Relaxed surfaces of ScNb4Se8 (P63/mmc)

Miller indices refer to the conventional cell with roughly a = 7.0 Å, c = 13.6 Å. A slab's termination, or an adsorbate's site, needn't be the most stable one. Unless it was free, the lattice is the bulk crystal's, which may come from another functional.

A (0001) slab (16 Nb, 4 Sc and 32 Se atoms, net moment 0.9 μB), relaxed in r2SCAN:
52
Lattice="6.9972 0 0 0 12.1195 0 0 0 28.3455" pbc="T T F"
Sc 0 0.034 7.806
Se 3.499 2.03 9.075
Se 0 8.058 9.128
Se 1.804 11.056 9.137
Se 5.194 11.056 9.137
Se 0 2.126 9.152
Se 1.752 5.06 9.179
Se 5.246 5.06 9.179
Se 3.499 8.039 9.175
Nb 0 0.007 10.802
Nb 3.499 0.095 10.806
Nb 1.864 3.017 10.808
Nb 5.133 3.017 10.808
Nb 3.499 6.046 10.824
Nb 0 6.111 10.822
Nb 1.714 9.025 10.82
Nb 5.284 9.025 10.82
Se 0 2.068 12.429
Se 1.78 11.093 12.441
Se 5.217 11.093 12.441
Se 3.499 2.009 12.526
Se 1.727 5.03 12.482
Se 5.27 5.03 12.482
Se 0 8.077 12.509
Se 3.499 8.092 12.492
Sc 0 0.019 14.135
Sc 3.499 6.041 14.21
Se 0 4.051 15.819
Se 3.499 10.102 15.837
Se 1.771 1.03 15.863
Se 5.226 1.03 15.863
Se 3.499 3.992 15.917
Se 1.719 7.086 15.904
Se 5.279 7.086 15.904
Se 0 10.087 15.854
Nb 0 0.014 17.521
Nb 1.635 3.043 17.538
Nb 5.362 3.043 17.538
Nb 0 5.965 17.54
Nb 3.499 6.053 17.543
Nb 1.785 9.155 17.525
Nb 5.212 9.155 17.525
Nb 3.499 12.068 17.523
Se 1.747 0.999 19.166
Se 5.25 0.999 19.166
Se 3.499 3.934 19.193
Se 1.695 7.123 19.208
Se 5.302 7.123 19.208
Se 0 10.14 19.17
Se 3.499 10.121 19.218
Se 0 4.03 19.271
Sc 3.499 6.026 20.54

A (0001) slab with H added as an adsorbate (1 H, 16 Nb, 4 Sc and 32 Se atoms, net moment 1.1 μB), relaxed in r2SCAN with the first 27 atoms held:
53
Lattice="6.9972 0 0 0 12.1195 0 0 0 28.3455" pbc="T T F"
Sc 0 0.034 6.556
Se 3.499 2.03 7.825
Se 0 2.126 7.902
Se 1.752 5.06 7.929
Se 5.246 5.06 7.929
Se 3.499 8.039 7.925
Se 0 8.058 7.878
Se 1.804 11.056 7.887
Se 5.194 11.056 7.887
Nb 0 0.007 9.552
Nb 3.499 0.095 9.556
Nb 1.864 3.017 9.558
Nb 5.133 3.017 9.558
Nb 3.499 6.046 9.574
Nb 0 6.111 9.572
Nb 1.714 9.025 9.57
Nb 5.284 9.025 9.57
Se 0 2.068 11.179
Se 1.727 5.03 11.232
Se 5.27 5.03 11.232
Se 3.499 8.092 11.242
Se 1.78 11.093 11.191
Se 5.217 11.093 11.191
Se 3.499 2.009 11.276
Se 0 8.077 11.259
Sc 0 0.019 12.885
Sc 3.499 6.041 12.96
Se 1.77 1.029 14.618
Se 5.227 1.029 14.618
Se 0 4.045 14.566
Se 0 10.088 14.615
Se 3.499 10.1 14.571
Se 3.499 3.993 14.663
Se 1.716 7.082 14.651
Se 5.281 7.082 14.651
Nb 0 0.015 16.275
Nb 1.634 3.056 16.288
Nb 5.363 3.056 16.288
Nb 0 5.949 16.291
Nb 3.499 6.057 16.278
Nb 1.81 9.154 16.274
Nb 5.187 9.154 16.274
Nb 3.499 12.045 16.273
Se 1.754 1.007 17.908
Se 5.244 1.007 17.908
Se 3.499 3.981 17.938
Se 1.723 7.093 17.944
Se 5.274 7.093 17.944
Se 0 10.119 17.905
Se 0 4.025 18.019
Se 3.499 10.117 17.977
Sc 3.499 6.034 19.526
H 3.499 6.066 21.342
